Relaxed crystal structures

Mg7Bi (P-6m2), relaxed in PBE:
{"group": "P-6m2", "cell": {"a": 6.481, "c": 5.252}, "sites": [["Bi", "1a", 0, 0, 0], ["Mg", "3j", 0.5011, 0.4989, 0], ["Mg", "3k", 0.1725, 0.8275, 0.5], ["Mg", "1f", "2/3", "1/3", 0.5]]}

Mg2In6Bi (P-31m), relaxed in PBE:
{"group": "P-31m", "cell": {"a": 5.822, "c": 8.222}, "sites": [["Bi", "1a", 0, 0, 0], ["Mg", "2c", "1/3", "2/3", 0], ["In", "6k", 0.3401, 0, 0.3321]]}

Mg2In5Bi (P4/mmm), relaxed in PBE:
{"group": "P4/mmm", "cell": {"a": 4.83, "c": 9.086}, "sites": [["Mg", "1a", 0, 0, 0], ["Mg", "1c", 0.5, 0.5, 0], ["In", "4i", 0, 0.5, 0.2316], ["Bi", "1b", 0, 0, 0.5], ["In", "1d", 0.5, 0.5, 0.5]]}

Mg3Bi2 (R32), relaxed in PBE:
{"group": "R32", "cell": {"a": 7.585, "c": 9.158}, "sites": [["Mg", "9e", 0.2503, 0, 0.5], ["Bi", "6c", 0, 0, 0.2363]]}

EuMg2In5 (P4/mmm), relaxed in PBE:
{"group": "P4/mmm", "cell": {"a": 4.698, "c": 9.183}, "sites": [["Mg", "1a", 0, 0, 0], ["Mg", "1c", 0.5, 0.5, 0], ["In", "4i", 0, 0.5, 0.2319], ["Eu", "1b", 0, 0, 0.5], ["In", "1d", 0.5, 0.5, 0.5]]}

MgSn (P4/mmm), relaxed in PBE:
{"group": "P4/mmm", "cell": {"a": 3.364, "c": 4.268}, "sites": [["Mg", "1a", 0, 0, 0], ["Sn", "1d", 0.5, 0.5, 0.5]]}
